Relaxed structures from a DFT study of these cases:
- tricarbonyl(trimethylenemethane)ruthenium adsorbed on a full inhibitor layer of methanethiol (bound by MeSH → CH3S* + ½ H2; 6.2 per nm²) on bare TiN(100)
- the reaction Ru(tmm)(CO)3 → Ru(tmm)(CO)2* + CO* (Ru(tmm)(CO)3 = tricarbonyl(trimethylenemethane)ruthenium) at a full inhibitor layer of methanethiol (bound by MeSH → CH3S* + ½ H2; 6.2 per nm²) on bare TiN(100)
- the reaction [CH3S]* + Ru(tmm)(CO)3 → [CH3S]Ru(tmm)(CO)2* + CO (Ru(tmm)(CO)3 = tricarbonyl(trimethylenemethane)ruthenium) at a full inhibitor layer of methanethiol (bound by MeSH → CH3S* + ½ H2; 6.2 per nm²) on bare TiN(100)
- tricarbonyl(trimethylenemethane)ruthenium adsorbed on a full inhibitor layer of methanethiol (bound by MeSH → CH3S* + ½ H2; 6.2 per nm²), less one molecule per cell, on bare TiN(100)
- the reaction [CH3S]* + Ru(tmm)(CO)3 → [CH3S]Ru(tmm)(CO)2* + CO (Ru(tmm)(CO)3 = tricarbonyl(trimethylenemethane)ruthenium) at a full inhibitor layer of methanethiol (bound by MeSH → CH3S* + ½ H2; 6.2 per nm²), less one molecule per cell, on bare TiN(100)
- the reaction Ru(tmm)(CO)3 → Ru(tmm)(CO)2* + CO* (Ru(tmm)(CO)3 = tricarbonyl(trimethylenemethane)ruthenium) at a full inhibitor layer of methanethiol (bound by MeSH → CH3S* + ½ H2; 6.2 per nm²), less one molecule per cell, on bare TiN(100)

They can include metastable forms and reference structures, such as a clean host or a free molecule. Learned potentials proposed many of the starting structures, and made any amorphous part.

A slab (C18H39N80O3RuS11Ti80), relaxed in r2SCAN+rVV10 with the first 80 atoms held:
232
Lattice="13.3585 0 0 0 13.3585 0 0 0 30" pbc="T T F"
N 0 0 6
N 6.679 0 6
Ti 4.676 0.668 6
Ti 11.355 0.668 6
N 2.672 1.336 6
N 9.351 1.336 6
Ti 0.668 2.004 6
Ti 7.347 2.004 6
N 5.343 2.672 6
N 12.023 2.672 6
Ti 3.34 3.34 6
Ti 10.019 3.34 6
N 1.336 4.008 6
N 8.015 4.008 6
Ti 6.011 4.676 6
Ti 12.691 4.676 6
N 4.008 5.343 6
N 10.687 5.343 6
Ti 2.004 6.011 6
Ti 8.683 6.011 6
N 0 6.679 6
N 6.679 6.679 6
Ti 4.676 7.347 6
Ti 11.355 7.347 6
N 2.672 8.015 6
N 9.351 8.015 6
Ti 0.668 8.683 6
Ti 7.347 8.683 6
N 5.343 9.351 6
N 12.023 9.351 6
Ti 3.34 10.019 6
Ti 10.019 10.019 6
N 1.336 10.687 6
N 8.015 10.687 6
Ti 6.011 11.355 6
Ti 12.691 11.355 6
N 4.008 12.023 6
N 10.687 12.023 6
Ti 2.004 12.691 6
Ti 8.683 12.691 6
Ti 0 0 8.112
Ti 6.679 0 8.112
N 4.676 0.668 8.112
N 11.355 0.668 8.112
Ti 2.672 1.336 8.112
Ti 9.351 1.336 8.112
N 0.668 2.004 8.112
N 7.347 2.004 8.112
Ti 5.343 2.672 8.112
Ti 12.023 2.672 8.112
N 3.34 3.34 8.112
N 10.019 3.34 8.112
Ti 1.336 4.008 8.112
Ti 8.015 4.008 8.112
N 6.011 4.676 8.112
N 12.691 4.676 8.112
Ti 4.008 5.343 8.112
Ti 10.687 5.343 8.112
N 2.004 6.011 8.112
N 8.683 6.011 8.112
Ti 0 6.679 8.112
Ti 6.679 6.679 8.112
N 4.676 7.347 8.112
N 11.355 7.347 8.112
Ti 2.672 8.015 8.112
Ti 9.351 8.015 8.112
N 0.668 8.683 8.112
N 7.347 8.683 8.112
Ti 5.343 9.351 8.112
Ti 12.023 9.351 8.112
N 3.34 10.019 8.112
N 10.019 10.019 8.112
Ti 1.336 10.687 8.112
Ti 8.015 10.687 8.112
N 6.011 11.355 8.112
N 12.691 11.355 8.112
Ti 4.008 12.023 8.112
Ti 10.687 12.023 8.112
N 2.004 12.691 8.112
N 8.683 12.691 8.112
N 6.684 0.017 10.25
Ti 11.325 0.61 10.239
Ti 4.635 0.707 10.218
N 9.356 1.331 10.22
Ti 0.708 1.961 10.22
Ti 7.389 2.041 10.237
N 5.356 2.683 10.24
Ti 3.341 3.337 10.235
Ti 9.999 3.353 10.238
Ti 6.013 4.675 10.216
Ti 12.675 4.677 10.228
Ti 1.993 6.012 10.234
Ti 8.713 5.963 10.233
N 6.682 6.694 10.244
Ti 11.357 7.334 10.217
Ti 4.63 7.383 10.228
N 9.351 8.02 10.239
Ti 0.693 8.658 10.243
Ti 7.353 8.732 10.194
N 5.346 9.365 10.248
Ti 3.343 10.021 10.238
Ti 10.006 10.08 10.23
Ti 12.678 11.343 10.238
Ti 6.017 11.358 10.219
N 10.696 12.014 10.229
Ti 8.722 12.659 10.224
N 13.352 13.339 10.242
N 2.672 1.333 10.282
N 12.022 2.651 10.252
N 1.333 3.993 10.265
N 8.016 4.015 10.297
N 10.691 5.337 10.283
N 4.005 5.355 10.261
N 13.351 6.668 10.255
N 2.666 8.016 10.288
N 12.02 9.343 10.255
N 1.334 10.676 10.281
N 8.006 10.698 10.259
N 4.008 12.036 10.267
Ti 1.999 12.688 10.251
Ti 6.684 0.02 12.214
Ti 12.027 2.671 12.214
Ti 6.677 6.688 12.205
Ti 9.341 8.029 12.216
N 7.385 8.673 12.237
N 8.693 12.684 12.247
N 11.342 0.646 12.295
N 4.715 0.725 12.259
Ti 9.38 1.302 12.313
N 0.634 1.943 12.267
N 7.372 1.977 12.298
Ti 5.359 2.723 12.333
N 10.06 3.309 12.295
N 3.393 3.356 12.312
N 12.698 4.586 12.301
N 6.009 4.758 12.269
N 1.946 5.984 12.284
N 8.661 6.069 12.325
N 4.71 7.401 12.307
N 11.313 7.37 12.256
N 0.634 8.628 12.324
Ti 5.366 9.389 12.344
Ti 12.049 9.356 12.346
N 3.401 10.045 12.284
N 9.948 10.043 12.268
N 12.681 11.308 12.304
N 6.013 11.433 12.301
N 1.966 12.67 12.327
Ti 1.372 3.932 12.357
Ti 3.965 5.395 12.363
Ti 13.338 6.631 12.356
Ti 1.392 10.624 12.386
Ti 3.991 12.091 12.364
Ti 13.313 13.317 12.357
Ti 8.005 3.991 12.621
Ti 10.7 5.358 12.65
Ti 2.683 1.32 12.7
Ti 2.687 8.002 12.697
Ti 7.968 10.708 12.66
Ti 10.714 11.892 12.967
C 9.441 1.361 14.526
H 10.197 7.833 14.455
S 3.785 0.013 14.585
S 1.661 2.621 14.572
S 6.222 3.483 14.554
S 9.436 4.481 14.617
S 3.154 6.323 14.572
S 12.181 6.327 14.567
S 2.305 9.612 14.588
S 6.542 9.55 14.563
H 9.117 9.265 14.723
S 11.462 9.894 14.677
S 8.815 11.986 14.659
S 12.598 12.753 14.671
H 6.975 1.2 15.023
H 8.235 6.554 15.026
C 10.065 8.787 14.976
H 12.938 4.094 15.126
H 5.375 7.138 15.093
H 12.052 1.721 15.203
H 3.748 3.598 15.327
H 0.402 8.345 15.398
H 1.724 12.37 15.373
H 5.928 11.715 15.464
O 9.536 1.524 15.647
C 6.519 2.026 15.574
C 8.681 5.766 15.639
C 12.37 0.83 15.746
C 12.772 5.024 15.667
C 4.499 6.838 15.666
H 4.675 10.484 15.74
C 5.748 10.677 15.745
C 2.864 3.175 15.802
C 1.192 8.943 15.848
C 2.613 12.793 15.836
H 5.557 1.672 15.94
H 10.039 8.534 16.036
H 0.358 5.343 16.11
H 13.333 1.046 16.205
H 7.901 5.304 16.246
H 4.751 6 16.315
H 9.448 6.201 16.281
H 4.176 7.69 16.268
H 3.153 2.321 16.417
H 7.269 2.3 16.363
H 2.399 3.935 16.43
H 12.027 4.864 16.447
H 0.744 9.775 16.392
C 9.01 11.372 16.356
H 2.331 0.279 16.465
H 11.636 0.593 16.515
H 1.779 8.323 16.527
H 8.492 10.424 16.487
H 3.103 12.038 16.452
H 10.07 11.253 16.578
H 6.15 10.492 16.742
H 8.566 12.119 17.015
H 9.119 3.391 17.719
H 9.149 0.903 17.97
Ru 6.582 2.167 18.242
C 5.308 3.559 18.249
C 5.36 0.737 18.431
O 4.559 4.424 18.375
C 8.424 3.43 18.552
O 4.645 13.216 18.626
C 8.445 1.011 18.785
H 8.226 4.411 18.967
H 8.255 0.126 19.38
C 8.289 2.289 19.394
C 7.161 2.361 20.294
H 6.909 3.319 20.732
H 6.933 1.496 20.906

A slab (C11H33N80S11Ti80), relaxed in r2SCAN+rVV10 with the first 80 atoms held:
215
Lattice="13.3585 0 0 0 13.3585 0 0 0 25" pbc="T T F"
N 0 0 6
N 6.679 0 6
Ti 4.676 0.668 6
Ti 11.355 0.668 6
N 2.672 1.336 6
N 9.351 1.336 6
Ti 0.668 2.004 6
Ti 7.347 2.004 6
N 5.343 2.672 6
N 12.023 2.672 6
Ti 3.34 3.34 6
Ti 10.019 3.34 6
N 1.336 4.008 6
N 8.015 4.008 6
Ti 6.011 4.676 6
Ti 12.691 4.676 6
N 4.008 5.343 6
N 10.687 5.343 6
Ti 2.004 6.011 6
Ti 8.683 6.011 6
N 0 6.679 6
N 6.679 6.679 6
Ti 4.676 7.347 6
Ti 11.355 7.347 6
N 2.672 8.015 6
N 9.351 8.015 6
Ti 0.668 8.683 6
Ti 7.347 8.683 6
N 5.343 9.351 6
N 12.023 9.351 6
Ti 3.34 10.019 6
Ti 10.019 10.019 6
N 1.336 10.687 6
N 8.015 10.687 6
Ti 6.011 11.355 6
Ti 12.691 11.355 6
N 4.008 12.023 6
N 10.687 12.023 6
Ti 2.004 12.691 6
Ti 8.683 12.691 6
Ti 0 0 8.112
Ti 6.679 0 8.112
N 4.676 0.668 8.112
N 11.355 0.668 8.112
Ti 2.672 1.336 8.112
Ti 9.351 1.336 8.112
N 0.668 2.004 8.112
N 7.347 2.004 8.112
Ti 5.343 2.672 8.112
Ti 12.023 2.672 8.112
N 3.34 3.34 8.112
N 10.019 3.34 8.112
Ti 1.336 4.008 8.112
Ti 8.015 4.008 8.112
N 6.011 4.676 8.112
N 12.691 4.676 8.112
Ti 4.008 5.343 8.112
Ti 10.687 5.343 8.112
N 2.004 6.011 8.112
N 8.683 6.011 8.112
Ti 0 6.679 8.112
Ti 6.679 6.679 8.112
N 4.676 7.347 8.112
N 11.355 7.347 8.112
Ti 2.672 8.015 8.112
Ti 9.351 8.015 8.112
N 0.668 8.683 8.112
N 7.347 8.683 8.112
Ti 5.343 9.351 8.112
Ti 12.023 9.351 8.112
N 3.34 10.019 8.112
N 10.019 10.019 8.112
Ti 1.336 10.687 8.112
Ti 8.015 10.687 8.112
N 6.011 11.355 8.112
N 12.691 11.355 8.112
Ti 4.008 12.023 8.112
Ti 10.687 12.023 8.112
N 2.004 12.691 8.112
N 8.683 12.691 8.112
N 6.68 0.019 10.244
Ti 11.356 0.593 10.206
Ti 4.634 0.706 10.218
N 9.355 1.329 10.23
Ti 0.711 1.968 10.219
Ti 7.355 2.058 10.211
N 12.024 2.65 10.245
N 5.353 2.687 10.25
Ti 3.349 3.338 10.243
Ti 10.004 3.381 10.21
Ti 6.012 4.68 10.217
Ti 12.677 4.677 10.232
Ti 1.992 6.012 10.238
Ti 8.707 5.963 10.235
N 6.682 6.696 10.247
Ti 11.357 7.334 10.22
Ti 4.633 7.384 10.234
N 9.351 8.018 10.243
Ti 0.694 8.659 10.246
Ti 7.353 8.733 10.197
Ti 3.346 10.022 10.243
Ti 10.013 10.075 10.233
Ti 12.682 11.336 10.238
Ti 6.011 11.36 10.222
N 10.699 12.009 10.224
Ti 8.713 12.633 10.191
N 13.357 13.337 10.25
N 2.672 1.334 10.287
N 1.336 3.994 10.268
N 8.014 4.018 10.289
N 10.69 5.342 10.29
N 4.004 5.357 10.263
N 13.351 6.668 10.258
N 2.668 8.017 10.289
N 12.021 9.342 10.258
N 5.348 9.365 10.252
N 1.337 10.676 10.281
N 8.007 10.694 10.269
N 4.006 12.038 10.267
Ti 1.994 12.689 10.253
Ti 6.684 0.021 12.208
Ti 9.369 1.29 12.195
Ti 12.02 2.663 12.204
Ti 6.678 6.684 12.21
Ti 9.34 8.026 12.218
N 7.388 8.673 12.237
N 8.698 12.696 12.21
N 11.302 0.642 12.268
N 4.723 0.729 12.26
N 0.625 1.945 12.266
N 7.404 1.974 12.298
Ti 5.37 2.725 12.346
N 10.047 3.279 12.261
N 3.396 3.357 12.328
N 12.692 4.58 12.306
N 6.007 4.757 12.264
N 1.946 5.986 12.29
N 4.714 7.405 12.314
N 11.31 7.371 12.26
N 0.635 8.63 12.327
Ti 5.38 9.397 12.349
N 3.405 10.047 12.288
N 9.949 10.046 12.282
N 12.694 11.318 12.313
N 6.015 11.442 12.302
N 1.96 12.673 12.342
Ti 1.367 3.932 12.362
Ti 3.965 5.395 12.364
N 8.666 6.054 12.358
Ti 13.334 6.639 12.358
Ti 12.044 9.363 12.354
Ti 1.392 10.621 12.385
Ti 3.99 12.096 12.366
Ti 13.323 13.312 12.357
Ti 8.015 3.987 12.639
Ti 10.702 5.348 12.644
Ti 7.995 10.73 12.627
Ti 2.683 1.328 12.695
Ti 2.692 8.004 12.699
Ti 10.729 11.941 12.943
S 3.782 0.03 14.582
H 11.271 1.753 14.582
S 1.648 2.616 14.581
S 6.337 3.493 14.557
S 9.539 4.29 14.605
S 3.167 6.326 14.578
S 12.154 6.345 14.562
H 10.166 7.94 14.551
S 2.313 9.61 14.596
S 6.61 9.6 14.558
S 8.892 12.224 14.633
S 11.512 9.962 14.672
S 12.416 12.961 14.682
H 9.163 9.405 14.868
H 7.462 1.388 14.98
H 12.944 4.131 15.138
H 5.38 7.181 15.077
C 10.105 8.9 15.076
H 8.383 6.343 15.175
H 3.765 3.571 15.27
H 1.7 12.372 15.289
C 11.766 1.149 15.352
H 0.403 8.346 15.398
H 5.992 11.78 15.418
C 6.936 2.129 15.586
C 12.789 5.069 15.668
C 8.875 5.543 15.732
C 4.52 6.849 15.658
C 5.837 10.749 15.731
H 12.589 1.721 15.781
C 2.888 3.173 15.776
H 4.767 10.542 15.766
C 2.562 12.81 15.787
C 1.205 8.925 15.854
H 11.023 0.926 16.118
H 6.083 1.651 16.07
H 0.386 5.405 16.074
H 10.142 8.657 16.139
H 7.626 2.518 16.336
H 4.809 6.003 16.283
H 9.695 5.964 16.315
H 4.19 7.681 16.282
C 9.18 11.686 16.347
H 2.228 0.299 16.387
H 3.183 2.323 16.393
H 2.446 3.95 16.4
H 8.144 5.074 16.391
H 0.771 9.748 16.421
H 3.028 12.061 16.428
H 12.074 4.914 16.478
H 1.792 8.283 16.512
H 8.674 10.741 16.542
H 10.25 11.575 16.522
H 6.273 10.595 16.718
H 8.767 12.453 17.002

A slab (C18H39N80O3RuS11Ti80), relaxed in r2SCAN+rVV10 with the first 80 atoms held:
232
Lattice="13.3585 0 0 0 13.3585 0 0 0 30" pbc="T T F"
N 0 0 6
N 6.679 0 6
Ti 4.676 0.668 6
Ti 11.355 0.668 6
N 2.672 1.336 6
N 9.351 1.336 6
Ti 0.668 2.004 6
Ti 7.347 2.004 6
N 5.343 2.672 6
N 12.023 2.672 6
Ti 3.34 3.34 6
Ti 10.019 3.34 6
N 1.336 4.008 6
N 8.015 4.008 6
Ti 6.011 4.676 6
Ti 12.691 4.676 6
N 4.008 5.343 6
N 10.687 5.343 6
Ti 2.004 6.011 6
Ti 8.683 6.011 6
N 0 6.679 6
N 6.679 6.679 6
Ti 4.676 7.347 6
Ti 11.355 7.347 6
N 2.672 8.015 6
N 9.351 8.015 6
Ti 0.668 8.683 6
Ti 7.347 8.683 6
N 5.343 9.351 6
N 12.023 9.351 6
Ti 3.34 10.019 6
Ti 10.019 10.019 6
N 1.336 10.687 6
N 8.015 10.687 6
Ti 6.011 11.355 6
Ti 12.691 11.355 6
N 4.008 12.023 6
N 10.687 12.023 6
Ti 2.004 12.691 6
Ti 8.683 12.691 6
Ti 0 0 8.112
Ti 6.679 0 8.112
N 4.676 0.668 8.112
N 11.355 0.668 8.112
Ti 2.672 1.336 8.112
Ti 9.351 1.336 8.112
N 0.668 2.004 8.112
N 7.347 2.004 8.112
Ti 5.343 2.672 8.112
Ti 12.023 2.672 8.112
N 3.34 3.34 8.112
N 10.019 3.34 8.112
Ti 1.336 4.008 8.112
Ti 8.015 4.008 8.112
N 6.011 4.676 8.112
N 12.691 4.676 8.112
Ti 4.008 5.343 8.112
Ti 10.687 5.343 8.112
N 2.004 6.011 8.112
N 8.683 6.011 8.112
Ti 0 6.679 8.112
Ti 6.679 6.679 8.112
N 4.676 7.347 8.112
N 11.355 7.347 8.112
Ti 2.672 8.015 8.112
Ti 9.351 8.015 8.112
N 0.668 8.683 8.112
N 7.347 8.683 8.112
Ti 5.343 9.351 8.112
Ti 12.023 9.351 8.112
N 3.34 10.019 8.112
N 10.019 10.019 8.112
Ti 1.336 10.687 8.112
Ti 8.015 10.687 8.112
N 6.011 11.355 8.112
N 12.691 11.355 8.112
Ti 4.008 12.023 8.112
Ti 10.687 12.023 8.112
N 2.004 12.691 8.112
N 8.683 12.691 8.112
N 6.686 0.018 10.245
Ti 11.357 0.592 10.215
Ti 4.641 0.706 10.212
N 9.357 1.329 10.23
Ti 0.705 1.972 10.228
Ti 7.361 2.056 10.213
N 12.023 2.646 10.245
N 5.355 2.688 10.247
Ti 3.349 3.338 10.242
Ti 10.011 3.378 10.214
Ti 6.015 4.68 10.214
Ti 12.673 4.669 10.238
Ti 1.987 6.013 10.238
Ti 8.709 5.96 10.234
N 6.682 6.695 10.245
Ti 11.359 7.337 10.225
Ti 4.629 7.38 10.228
N 9.351 8.018 10.247
Ti 0.689 8.664 10.249
Ti 7.351 8.732 10.194
N 5.345 9.363 10.247
Ti 3.34 10.017 10.238
Ti 10.013 10.078 10.235
Ti 12.675 11.337 10.246
Ti 6.011 11.357 10.216
N 10.698 12.009 10.212
Ti 8.717 12.632 10.192
N 2.672 1.333 10.289
N 1.335 3.994 10.271
N 8.017 4.017 10.286
N 10.691 5.342 10.291
N 4.002 5.356 10.262
N 13.348 6.668 10.259
N 2.663 8.016 10.287
N 12.017 9.342 10.259
N 1.334 10.678 10.282
N 8.006 10.692 10.263
N 4.005 12.037 10.264
Ti 1.993 12.687 10.261
N 0 13.336 10.261
Ti 6.693 0.017 12.214
N 4.738 0.733 12.229
Ti 9.373 1.289 12.193
Ti 12.014 2.654 12.222
Ti 6.675 6.684 12.207
Ti 9.34 8.026 12.217
N 7.387 8.672 12.23
N 8.715 12.697 12.205
N 11.309 0.61 12.291
N 0.63 1.944 12.267
N 7.407 1.974 12.299
Ti 5.379 2.727 12.345
N 10.044 3.279 12.274
N 3.402 3.358 12.322
N 12.692 4.577 12.309
N 6.008 4.758 12.258
N 1.943 5.988 12.289
N 8.664 6.057 12.35
N 4.708 7.401 12.308
N 11.305 7.375 12.273
N 0.626 8.632 12.326
Ti 5.364 9.384 12.341
N 3.4 10.043 12.292
N 9.944 10.049 12.283
N 12.681 11.338 12.338
N 6.012 11.434 12.289
Ti 13.317 13.291 12.346
Ti 1.364 3.931 12.367
Ti 3.961 5.395 12.364
Ti 13.332 6.644 12.359
Ti 12.032 9.383 12.358
Ti 1.392 10.623 12.393
Ti 3.994 12.089 12.356
N 1.963 12.667 12.351
Ti 8.019 3.991 12.646
Ti 7.966 10.719 12.635
Ti 2.695 1.334 12.672
Ti 10.706 5.347 12.656
Ti 2.684 8.002 12.706
Ti 10.685 11.946 12.994
H 12.38 2.222 14.357
S 3.873 0.059 14.514
S 6.339 3.511 14.549
S 6.536 9.526 14.541
S 1.688 2.602 14.582
S 9.516 4.349 14.619
S 3.147 6.324 14.577
S 12.163 6.347 14.56
S 2.269 9.615 14.598
S 8.669 12.146 14.605
H 9.218 9.341 14.745
S 11.521 10.1 14.659
H 10.686 1.706 14.79
H 10.402 7.983 14.835
S 12.277 13.216 14.942
H 7.426 1.393 15.022
C 11.749 1.6 15.007
H 8.381 6.435 15.105
H 5.366 7.133 15.131
H 13.187 4.24 15.187
C 10.171 9 15.154
H 3.788 3.598 15.266
H 1.769 12.485 15.269
H 0.334 8.394 15.408
H 5.854 11.651 15.483
C 6.936 2.172 15.61
H 4.59 10.406 15.623
C 12.815 5.119 15.712
C 8.839 5.638 15.696
C 4.481 6.831 15.69
C 5.658 10.603 15.711
C 2.687 12.844 15.734
C 2.922 3.176 15.772
C 1.15 8.956 15.859
H 11.939 1.988 16.004
H 6.085 1.736 16.134
H 10.097 8.992 16.241
H 7.654 2.567 16.329
H 8.079 5.194 16.339
H 0.281 5.574 16.262
H 4.728 5.984 16.332
H 9.645 6.056 16.299
H 4.151 7.676 16.295
H 8.231 10.482 16.312
C 8.657 11.48 16.288
H 3.14 12.04 16.314
H 2.445 0.323 16.385
H 3.24 2.332 16.386
H 2.462 3.938 16.403
H 12.023 4.827 16.402
H 0.738 9.79 16.429
H 1.726 8.302 16.516
H 5.991 10.378 16.724
H 9.677 11.462 16.654
H 8.066 12.157 16.903
H 0.868 1.463 17.333
C 10.502 0.388 17.503
Ru 12.159 12.865 17.547
O 9.504 0.959 17.621
H 1.664 12.404 17.71
C 11.609 11.08 17.751
C 0.105 1.265 18.077
O 11.364 10 18.083
C 0.829 12.306 18.379
H 12.936 2.132 18.46
C 0.217 0.117 18.921
H 0.802 11.401 18.975
C 12.39 13.194 19.683
H 11.799 0.664 20.056
H 12.36 12.292 20.283
O 10.313 7.664 22.392
C 9.564 7.666 23.232

A slab (C17H39N80O2RuS11Ti80), relaxed in r2SCAN+rVV10 with the first 80 atoms held:
230
Lattice="13.3585 0 0 0 13.3585 0 0 0 30" pbc="T T F"
N 0 0 6
N 6.679 0 6
Ti 4.676 0.668 6
Ti 11.355 0.668 6
N 2.672 1.336 6
N 9.351 1.336 6
Ti 0.668 2.004 6
Ti 7.347 2.004 6
N 5.343 2.672 6
N 12.023 2.672 6
Ti 3.34 3.34 6
Ti 10.019 3.34 6
N 1.336 4.008 6
N 8.015 4.008 6
Ti 6.011 4.676 6
Ti 12.691 4.676 6
N 4.008 5.343 6
N 10.687 5.343 6
Ti 2.004 6.011 6
Ti 8.683 6.011 6
N 0 6.679 6
N 6.679 6.679 6
Ti 4.676 7.347 6
Ti 11.355 7.347 6
N 2.672 8.015 6
N 9.351 8.015 6
Ti 0.668 8.683 6
Ti 7.347 8.683 6
N 5.343 9.351 6
N 12.023 9.351 6
Ti 3.34 10.019 6
Ti 10.019 10.019 6
N 1.336 10.687 6
N 8.015 10.687 6
Ti 6.011 11.355 6
Ti 12.691 11.355 6
N 4.008 12.023 6
N 10.687 12.023 6
Ti 2.004 12.691 6
Ti 8.683 12.691 6
Ti 0 0 8.112
Ti 6.679 0 8.112
N 4.676 0.668 8.112
N 11.355 0.668 8.112
Ti 2.672 1.336 8.112
Ti 9.351 1.336 8.112
N 0.668 2.004 8.112
N 7.347 2.004 8.112
Ti 5.343 2.672 8.112
Ti 12.023 2.672 8.112
N 3.34 3.34 8.112
N 10.019 3.34 8.112
Ti 1.336 4.008 8.112
Ti 8.015 4.008 8.112
N 6.011 4.676 8.112
N 12.691 4.676 8.112
Ti 4.008 5.343 8.112
Ti 10.687 5.343 8.112
N 2.004 6.011 8.112
N 8.683 6.011 8.112
Ti 0 6.679 8.112
Ti 6.679 6.679 8.112
N 4.676 7.347 8.112
N 11.355 7.347 8.112
Ti 2.672 8.015 8.112
Ti 9.351 8.015 8.112
N 0.668 8.683 8.112
N 7.347 8.683 8.112
Ti 5.343 9.351 8.112
Ti 12.023 9.351 8.112
N 3.34 10.019 8.112
N 10.019 10.019 8.112
Ti 1.336 10.687 8.112
Ti 8.015 10.687 8.112
N 6.011 11.355 8.112
N 12.691 11.355 8.112
Ti 4.008 12.023 8.112
Ti 10.687 12.023 8.112
N 2.004 12.691 8.112
N 8.683 12.691 8.112
N 6.686 0.018 10.245
Ti 11.357 0.592 10.216
Ti 4.641 0.706 10.212
N 9.357 1.329 10.23
Ti 0.705 1.972 10.229
Ti 7.361 2.056 10.212
N 12.023 2.646 10.245
N 5.355 2.688 10.248
Ti 3.349 3.338 10.243
Ti 10.011 3.378 10.214
Ti 6.014 4.68 10.214
Ti 12.673 4.669 10.238
Ti 1.987 6.013 10.238
Ti 8.709 5.96 10.234
N 6.682 6.695 10.245
Ti 11.359 7.337 10.225
Ti 4.629 7.38 10.228
N 9.351 8.018 10.247
Ti 0.689 8.665 10.249
Ti 7.351 8.732 10.194
N 5.345 9.363 10.247
Ti 3.34 10.018 10.238
Ti 10.013 10.077 10.236
Ti 12.676 11.336 10.247
Ti 6.011 11.357 10.216
N 10.699 12.009 10.212
Ti 8.718 12.632 10.191
N 2.672 1.333 10.289
N 1.334 3.994 10.271
N 8.017 4.017 10.286
N 10.691 5.342 10.291
N 4.002 5.356 10.262
N 13.348 6.668 10.259
N 2.663 8.016 10.288
N 12.017 9.343 10.259
N 1.333 10.678 10.282
N 8.006 10.692 10.263
N 4.005 12.037 10.264
Ti 1.994 12.687 10.261
N 0.001 13.336 10.261
Ti 6.693 0.017 12.214
N 4.738 0.733 12.229
Ti 9.372 1.29 12.192
Ti 12.014 2.655 12.222
Ti 6.675 6.684 12.207
Ti 9.34 8.026 12.217
N 7.387 8.672 12.23
N 8.716 12.697 12.204
N 11.308 0.61 12.29
N 0.629 1.944 12.267
N 7.407 1.974 12.299
Ti 5.38 2.727 12.346
N 10.044 3.278 12.272
N 3.401 3.358 12.323
N 12.692 4.578 12.309
N 6.007 4.758 12.259
N 1.944 5.988 12.288
N 4.708 7.4 12.309
N 11.305 7.375 12.272
N 0.626 8.633 12.326
Ti 5.364 9.384 12.341
N 3.4 10.044 12.292
N 9.944 10.05 12.283
N 12.681 11.339 12.338
N 6.012 11.434 12.289
Ti 13.317 13.291 12.346
Ti 1.364 3.931 12.366
Ti 3.96 5.395 12.364
N 8.664 6.057 12.35
Ti 13.331 6.644 12.359
Ti 12.033 9.384 12.359
Ti 1.393 10.623 12.392
Ti 3.993 12.089 12.356
N 1.963 12.667 12.351
Ti 8.02 3.991 12.645
Ti 7.967 10.719 12.633
Ti 2.696 1.334 12.672
Ti 10.706 5.348 12.653
Ti 2.683 8.003 12.704
Ti 10.684 11.949 12.992
H 12.378 2.22 14.36
S 3.873 0.059 14.515
S 6.342 3.509 14.549
S 6.535 9.526 14.541
S 1.687 2.602 14.582
S 9.52 4.345 14.616
S 3.144 6.325 14.576
S 12.162 6.349 14.559
S 2.268 9.615 14.598
S 8.666 12.15 14.601
S 11.518 10.1 14.66
H 10.682 1.706 14.788
H 10.384 7.988 14.812
H 9.212 9.356 14.756
S 12.269 13.212 14.94
H 7.444 1.398 15.018
C 11.744 1.597 15.008
H 8.38 6.426 15.116
H 5.359 7.142 15.134
H 13.189 4.243 15.186
C 10.165 9.001 15.151
H 3.788 3.597 15.264
H 1.764 12.499 15.27
H 0.336 8.389 15.405
H 5.851 11.65 15.482
C 6.945 2.17 15.608
H 4.587 10.405 15.62
C 12.815 5.121 15.71
C 8.846 5.63 15.7
C 4.475 6.833 15.691
C 5.655 10.603 15.71
C 2.688 12.843 15.734
C 2.922 3.176 15.771
C 1.149 8.954 15.858
H 11.932 1.982 16.007
H 6.096 1.724 16.126
H 10.102 8.976 16.238
H 7.656 2.568 16.331
H 8.094 5.181 16.348
H 0.279 5.578 16.262
H 4.727 5.987 16.331
H 9.656 6.049 16.298
H 4.141 7.675 16.3
H 8.223 10.493 16.315
C 8.654 11.489 16.286
H 3.135 12.028 16.304
H 2.459 0.317 16.396
H 3.241 2.333 16.386
H 2.465 3.938 16.402
H 12.023 4.827 16.4
H 0.733 9.787 16.427
H 1.725 8.301 16.516
H 9.675 11.467 16.65
H 5.987 10.378 16.723
H 8.069 12.171 16.901
H 0.87 1.449 17.317
C 10.498 0.394 17.527
Ru 12.152 12.865 17.559
O 9.502 0.964 17.654
H 1.654 12.384 17.698
C 11.59 11.086 17.774
C 0.114 1.259 18.071
O 11.336 10.01 18.109
C 0.825 12.297 18.378
H 12.956 2.131 18.455
C 0.225 0.114 18.918
H 0.799 11.395 18.979
C 12.401 13.202 19.689
H 11.82 0.678 20.063
H 12.369 12.304 20.294
